Relaxed structures: P-3m1 Mg3Sb2(0001) on R-3m TlBiTe2(0001)

2 cells of Mg3Sb2(0001) on 2 of TlBiTe2(0001), with [11-20] along [11-20]; the film is strained by −0.6% and −0.6% in the plane and +0.5% along its normal. The learned potential PET-MAD placed the film on the substrate, for up to three pairs of terminations. DFT then relaxed up to 6 Å on each side of the interface, with the rest of the substrate held and the rest of the film rigid, and the same atoms of each slab alone.

The interface (6 Bi, 24 Mg, 16 Sb, 12 Te and 6 Tl atoms), relaxed in r2SCAN+rVV10:
64
Lattice="-2.2658 3.9244 0 -6.7973 -3.9244 0 0 0 64.8" pbc="T T F"
Tl -4.537 -0.012 6.785
Te -6.816 -1.315 8.65
Te -4.52 2.62 8.661
Bi -6.824 1.291 10.352
Bi -2.28 1.295 10.528
Te -4.532 0 12.224
Te 0 0 12.224
Tl -6.797 -1.308 14.356
Tl -2.266 -1.308 14.356
Te -4.531 -2.616 16.488
Te -2.266 1.308 16.488
Bi -4.532 0 18.257
Bi 0 0 18.257
Te -6.797 -1.308 20.027
Te -2.266 -1.308 20.027
Tl -4.531 -2.616 22.159
Tl -2.266 1.308 22.159
Te -4.506 0.018 24.341
Te -0.032 -0.014 24.289
Bi -6.838 -1.328 26.002
Bi -2.354 -1.357 26.165
Te -4.623 -2.664 27.813
Te -2.228 1.333 27.851
Tl -4.79 -0.141 29.809
Mg -2.02 1.467 30.651
Sb -2.006 -1.142 31.977
Sb -6.773 -1.274 32.122
Mg -4.322 -2.476 32.627
Mg -6.802 -3.902 33.612
Mg -3.643 0.533 33.923
Sb -3.866 -2.199 35.547
Sb -1.604 1.722 35.608
Mg -6.158 -0.906 36.572
Mg -1.627 -0.906 36.572
Mg -3.889 -2.219 38.484
Mg -1.623 1.706 38.484
Sb -6.157 -0.907 39.501
Sb -1.625 -0.907 39.501
Mg -6.157 -3.525 41.146
Mg -3.891 0.399 41.146
Sb -3.892 -2.216 42.792
Sb -1.627 1.708 42.792
Mg -6.158 -0.906 43.81
Mg -1.627 -0.906 43.81
Mg -3.889 -2.219 45.722
Mg -1.623 1.706 45.722
Sb -6.157 -0.907 46.739
Sb -1.625 -0.907 46.739
Mg -6.157 -3.525 48.384
Mg -3.891 0.399 48.384
Sb -3.892 -2.216 50.029
Sb -1.627 1.708 50.029
Mg -6.158 -0.906 51.048
Mg -1.627 -0.906 51.048
Mg -3.889 -2.219 52.961
Mg -1.623 1.706 52.961
Sb -6.157 -0.908 53.98
Sb -1.625 -0.908 53.98
Mg -6.152 -3.527 55.569
Mg -3.886 0.398 55.569
Sb -3.892 -2.213 57.302
Sb -1.626 1.711 57.302
Mg -6.16 -0.903 58.042
Mg -1.628 -0.903 58.042

The slab of R-3m TlBiTe2(0001) alone (6 Bi, 12 Te and 6 Tl atoms), relaxed in r2SCAN+rVV10:
24
Lattice="-2.2658 3.9244 0 -6.7973 -3.9244 0 0 0 36" pbc="T T F"
Tl -4.537 -0.012 6.508
Te -6.816 -1.315 8.373
Te -4.52 2.62 8.383
Bi -6.824 1.291 10.074
Bi -2.28 1.295 10.251
Te -4.532 0 11.946
Te 0 0 11.946
Tl -6.797 -1.308 14.078
Tl -2.266 -1.308 14.078
Te -4.531 -2.616 16.211
Te -2.266 1.308 16.211
Bi -4.532 0 17.98
Bi 0 0 17.98
Te -6.797 -1.308 19.749
Te -2.266 -1.308 19.749
Tl -4.531 -2.616 21.881
Tl -2.266 1.308 21.881
Te -4.514 0.01 24.049
Te -2.276 3.918 24.041
Bi -6.785 -1.303 25.702
Bi -4.526 2.619 25.913
Te -6.826 1.29 27.582
Te -2.245 1.32 27.593
Tl -4.511 0.01 29.435

The strained slab of P-3m1 Mg3Sb2(0001) alone (24 Mg and 16 Sb atoms), relaxed in r2SCAN+rVV10:
40
Lattice="-2.2658 3.9244 0 -6.7973 -3.9244 0 0 0 40.32" pbc="T T F"
Mg -3.904 -2.205 6.855
Mg -1.638 1.719 6.855
Sb -6.17 -0.897 7.574
Sb -1.638 -0.897 7.574
Mg -6.159 -3.515 9.317
Mg -3.894 0.41 9.317
Sb -3.889 -2.204 10.957
Sb -1.624 1.721 10.957
Mg -6.157 -0.896 11.967
Mg -1.625 -0.896 11.967
Mg -3.888 -2.209 13.879
Mg -1.622 1.715 13.879
Sb -6.155 -0.898 14.895
Sb -1.624 -0.898 14.895
Mg -6.156 -3.516 16.541
Mg -3.89 0.409 16.541
Sb -3.891 -2.207 18.186
Sb -1.625 1.718 18.186
Mg -6.157 -0.896 19.205
Mg -1.625 -0.896 19.205
Mg -3.888 -2.209 21.117
Mg -1.622 1.715 21.117
Sb -6.155 -0.898 22.134
Sb -1.624 -0.898 22.134
Mg -6.156 -3.516 23.779
Mg -3.89 0.409 23.779
Sb -3.891 -2.207 25.424
Sb -1.625 1.718 25.424
Mg -6.157 -0.896 26.443
Mg -1.625 -0.896 26.443
Mg -3.888 -2.209 28.355
Mg -1.622 1.715 28.355
Sb -6.155 -0.899 29.374
Sb -1.624 -0.899 29.374
Mg -6.15 -3.517 30.964
Mg -3.884 0.407 30.964
Sb -3.89 -2.204 32.696
Sb -1.625 1.721 32.696
Mg -6.158 -0.894 33.437
Mg -1.627 -0.894 33.437
